Relaxed structures from a DFT study of S on O's site next to interstitial H in ZnO (P63mc)

They can include metastable forms, forms that only their symmetry keeps from distorting, and reference structures, such as a clean host or a free molecule. Many lattices were held, and may come from another functional. Learned potentials proposed many of the starting structures, and made any amorphous part.

A supercell with the defect (1 H, 35 O, 1 S and 36 Zn atoms, charge +1), relaxed in r2SCAN:
73
Lattice="1.6177 -8.4059 -5.2115 -1.6177 8.4059 -5.2115 9.7063 0 -5.2115" pbc="T T T"
O 8.1 -0.941 -13.657
Zn 9.735 -1.824 -13.029
Zn 8.102 0.915 -13.048
O 6.515 -1.879 -11.08
O 9.731 -1.844 -11.063
O 8.098 0.902 -11.083
O 6.465 3.762 -11.087
O 8.116 -4.604 -10.957
O 4.779 0.892 -11.009
O 8.096 6.515 -11.043
Zn 4.84 -1.074 -10.581
Zn 6.479 1.875 -10.62
Zn 3.125 1.951 -10.58
Zn 6.455 -3.723 -10.4
Zn 9.768 -3.684 -10.404
Zn 1.612 -0.943 -10.43
Zn 8.11 -0.94 -10.407
Zn 4.868 4.686 -10.435
Zn 8.083 4.653 -10.406
O 4.792 -1.122 -8.559
Zn 4.496 0.724 -8.585
O 3.059 1.923 -8.558
O 3.193 -3.79 -8.474
O 1.643 -0.908 -8.458
O 1.613 4.661 -8.464
O 4.816 4.746 -8.465
O 8.085 -6.523 -8.361
O 9.741 -3.754 -8.445
O 6.46 -3.722 -8.444
O 8.137 -1.015 -8.439
O -0.026 1.881 -8.441
O 8.104 4.721 -8.433
S 6.4 1.832 -8.314
Zn 1.597 6.515 -7.855
Zn 6.453 -7.459 -7.814
Zn 1.581 -4.712 -7.823
Zn 4.841 -4.63 -7.845
Zn 8.094 -4.611 -7.843
Zn 3.171 -1.958 -7.816
Zn 6.473 -1.853 -7.829
Zn 9.758 -1.917 -7.796
Zn 1.543 0.934 -7.794
Zn 0.016 3.727 -7.796
Zn 3.244 3.752 -7.846
Zn 4.847 6.596 -7.836
Zn 8.292 0.777 -7.699
Zn 6.449 4 -7.703
H 5.137 1.119 -6.564
O 3.204 -7.502 -5.885
O 1.628 -4.672 -5.852
O 4.854 -4.604 -5.874
O 3.242 -1.85 -5.853
O 6.472 -1.844 -5.859
O 3.243 3.752 -5.87
O 1.566 6.489 -5.888
O 1.629 0.951 -5.834
O -0.022 3.704 -5.828
O 8.14 0.911 -5.744
O 4.902 0.979 -5.627
Zn 1.66 -6.517 -5.186
Zn 3.221 -3.72 -5.217
Zn 4.859 -1.001 -5.184
Zn 8.105 -0.975 -5.195
Zn 1.627 -0.916 -5.22
Zn -0.026 1.847 -5.203
Zn 3.169 1.937 -5.179
Zn 1.589 4.641 -5.229
Zn 6.641 1.97 -5.096
O 1.62 -0.943 -3.257
O 4.828 -0.91 -3.223
O 0.035 1.836 -3.237
O 3.243 1.892 -3.222
Zn 1.649 0.909 -2.639

A supercell with the defect (1 H, 35 O, 1 S and 36 Zn atoms, charge +1), relaxed in HSE06:
73
Lattice="1.6177 -8.4059 -5.2115 -1.6177 8.4059 -5.2115 9.7063 0 -5.2115" pbc="T T T"
O 8.098 -0.941 -13.655
Zn 9.734 -1.826 -13.03
Zn 8.103 0.915 -13.047
O 6.511 -1.88 -11.08
O 9.729 -1.845 -11.062
O 8.098 0.904 -11.081
O 6.464 3.763 -11.085
O 8.114 -4.605 -10.957
O 4.78 0.893 -11.002
O 8.093 6.518 -11.044
Zn 4.838 -1.075 -10.58
Zn 6.481 1.877 -10.618
Zn 3.124 1.95 -10.579
Zn 6.455 -3.724 -10.399
Zn 9.765 -3.686 -10.403
Zn 1.611 -0.942 -10.433
Zn 8.107 -0.94 -10.41
Zn 4.866 4.686 -10.437
Zn 8.084 4.656 -10.408
O 4.792 -1.116 -8.56
Zn 4.505 0.729 -8.595
O 3.064 1.919 -8.559
O 3.195 -3.787 -8.472
O 1.641 -0.909 -8.458
O 1.613 4.661 -8.463
O 4.816 4.743 -8.464
O 8.086 -6.525 -8.362
O 9.739 -3.754 -8.443
O 6.461 -3.722 -8.443
O 8.134 -1.013 -8.439
O -0.023 1.878 -8.439
O 8.105 4.72 -8.433
S 6.403 1.833 -8.306
Zn 1.596 6.515 -7.855
Zn 6.454 -7.461 -7.814
Zn 1.584 -4.709 -7.822
Zn 4.842 -4.631 -7.845
Zn 8.093 -4.615 -7.842
Zn 3.174 -1.954 -7.818
Zn 6.472 -1.852 -7.83
Zn 9.754 -1.917 -7.799
Zn 1.548 0.933 -7.795
Zn 0.014 3.727 -7.798
Zn 3.243 3.75 -7.845
Zn 4.847 6.592 -7.837
Zn 8.297 0.777 -7.699
Zn 6.452 4.004 -7.703
H 5.146 1.123 -6.564
O 3.204 -7.5 -5.885
O 4.851 -4.606 -5.874
O 3.241 -1.851 -5.852
O 6.469 -1.843 -5.857
O 3.241 3.749 -5.867
O 1.566 6.49 -5.888
O 1.627 -4.672 -5.849
O 1.629 0.95 -5.833
O -0.022 3.705 -5.828
O 8.139 0.912 -5.744
O 4.902 0.978 -5.637
Zn 1.659 -6.518 -5.185
Zn 3.221 -3.72 -5.217
Zn 4.858 -1.001 -5.185
Zn 8.103 -0.971 -5.193
Zn 1.625 -0.918 -5.221
Zn -0.025 1.848 -5.204
Zn 3.171 1.934 -5.18
Zn 1.588 4.642 -5.229
Zn 6.636 1.968 -5.099
O 1.619 -0.943 -3.256
O 4.828 -0.911 -3.222
O 0.037 1.838 -3.236
O 3.245 1.89 -3.221
Zn 1.649 0.91 -2.641

A supercell with the defect (1 H, 35 O, 1 S and 36 Zn atoms, charge +1), relaxed in PBEsol:
73
Lattice="1.6177 -8.4059 -5.2115 -1.6177 8.4059 -5.2115 9.7063 0 -5.2115" pbc="T T T"
O 8.099 -0.939 -13.655
Zn 9.732 -1.827 -13.026
Zn 8.099 0.917 -13.043
O 6.514 -1.877 -11.078
O 9.729 -1.843 -11.061
O 8.095 0.907 -11.078
O 6.466 3.76 -11.082
O 8.117 -4.603 -10.96
O 4.783 0.894 -11.017
O 8.096 6.518 -11.042
Zn 4.839 -1.07 -10.578
Zn 3.128 1.949 -10.579
Zn 6.476 1.875 -10.603
Zn 6.456 -3.723 -10.4
Zn 9.768 -3.684 -10.4
Zn 1.613 -0.942 -10.43
Zn 8.109 -0.937 -10.408
Zn 4.869 4.687 -10.435
Zn 8.084 4.655 -10.407
O 4.791 -1.125 -8.557
Zn 4.487 0.719 -8.579
O 3.054 1.923 -8.558
O 3.194 -3.792 -8.474
O 1.64 -0.911 -8.458
O 1.613 4.661 -8.464
O 4.815 4.744 -8.465
O 8.085 -6.522 -8.365
O 9.739 -3.753 -8.442
O 6.461 -3.724 -8.444
O 8.135 -1.014 -8.441
O -0.028 1.881 -8.44
O 8.104 4.718 -8.435
S 6.392 1.829 -8.302
Zn 1.601 6.516 -7.855
Zn 6.454 -7.46 -7.819
Zn 1.581 -4.71 -7.82
Zn 4.842 -4.634 -7.845
Zn 8.093 -4.615 -7.838
Zn 3.168 -1.962 -7.815
Zn 6.475 -1.854 -7.83
Zn 9.757 -1.914 -7.795
Zn 1.539 0.93 -7.793
Zn 0.015 3.729 -7.796
Zn 3.244 3.752 -7.845
Zn 4.846 6.595 -7.834
Zn 8.288 0.779 -7.703
Zn 6.449 3.997 -7.706
H 5.153 1.124 -6.587
O 3.204 -7.501 -5.884
O 1.629 -4.669 -5.85
O 4.856 -4.605 -5.874
O 3.242 -1.851 -5.854
O 6.475 -1.844 -5.86
O 3.244 3.751 -5.87
O 1.567 6.49 -5.887
O 1.627 0.949 -5.835
O -0.02 3.706 -5.829
O 8.14 0.914 -5.748
O 4.907 0.98 -5.635
Zn 1.66 -6.515 -5.185
Zn 3.224 -3.72 -5.216
Zn 4.862 -0.997 -5.19
Zn 8.106 -0.97 -5.193
Zn 1.628 -0.918 -5.218
Zn -0.025 1.849 -5.203
Zn 3.175 1.932 -5.186
Zn 1.592 4.641 -5.229
Zn 6.639 1.971 -5.098
O 1.621 -0.943 -3.256
O 4.829 -0.911 -3.229
O 0.033 1.838 -3.237
O 3.242 1.89 -3.228
Zn 1.648 0.911 -2.639

A supercell with the defect (1 H, 35 O, 1 S and 36 Zn atoms, charge +1), relaxed in RPBE:
73
Lattice="1.6177 -8.4059 -5.2115 -1.6177 8.4059 -5.2115 9.7063 0 -5.2115" pbc="T T T"
O 8.102 -0.938 -13.652
Zn 9.737 -1.828 -13.033
Zn 8.087 0.918 -13.038
O 6.519 -1.876 -11.082
O 9.733 -1.841 -11.066
O 8.085 0.908 -11.071
O 6.468 3.751 -11.075
O 8.12 -4.601 -10.958
O 4.775 0.89 -11.007
O 8.1 6.513 -11.037
Zn 4.842 -1.072 -10.576
Zn 6.465 1.869 -10.574
Zn 3.127 1.955 -10.576
Zn 6.46 -3.719 -10.395
Zn 9.772 -3.68 -10.401
Zn 1.619 -0.94 -10.434
Zn 8.113 -0.937 -10.408
Zn 8.087 4.648 -10.407
Zn 4.875 4.691 -10.44
O 3.041 1.93 -8.55
O 3.187 -3.806 -8.478
O 4.791 -1.142 -8.55
O 1.648 -0.907 -8.461
Zn 4.456 0.7 -8.544
O 1.619 4.661 -8.464
O 4.819 4.749 -8.47
O 8.074 -6.524 -8.363
O 9.742 -3.756 -8.441
O 6.465 -3.722 -8.438
O 8.141 -1.017 -8.442
O -0.039 1.882 -8.439
O 8.103 4.714 -8.435
S 6.369 1.819 -8.283
Zn 1.607 6.519 -7.861
Zn 6.447 -7.459 -7.806
Zn 1.573 -4.721 -7.82
Zn 4.844 -4.634 -7.849
Zn 8.097 -4.617 -7.835
Zn 3.16 -1.979 -7.813
Zn 9.763 -1.917 -7.791
Zn 6.481 -1.848 -7.828
Zn 1.524 0.929 -7.787
Zn 0.023 3.73 -7.796
Zn 3.256 3.756 -7.846
Zn 4.843 6.602 -7.839
Zn 8.274 0.779 -7.703
Zn 6.448 3.992 -7.706
H 5.179 1.146 -6.606
O 3.204 -7.501 -5.889
O 1.632 -4.669 -5.851
O 4.86 -4.598 -5.876
O 3.243 -1.846 -5.855
O 6.481 -1.84 -5.86
O 3.252 3.757 -5.873
O 1.568 6.487 -5.892
O 1.628 0.951 -5.831
O -0.018 3.702 -5.829
O 8.137 0.913 -5.745
O 4.908 0.985 -5.673
Zn 1.662 -6.515 -5.185
Zn 3.226 -3.716 -5.216
Zn 4.865 -0.986 -5.207
Zn 8.112 -0.971 -5.191
Zn 1.629 -0.916 -5.217
Zn -0.03 1.845 -5.204
Zn 3.183 1.935 -5.201
Zn 1.596 4.638 -5.234
Zn 6.639 1.972 -5.097
O 1.622 -0.942 -3.255
O 4.829 -0.902 -3.241
O 0.023 1.832 -3.238
O 3.244 1.892 -3.238
Zn 1.65 0.915 -2.647
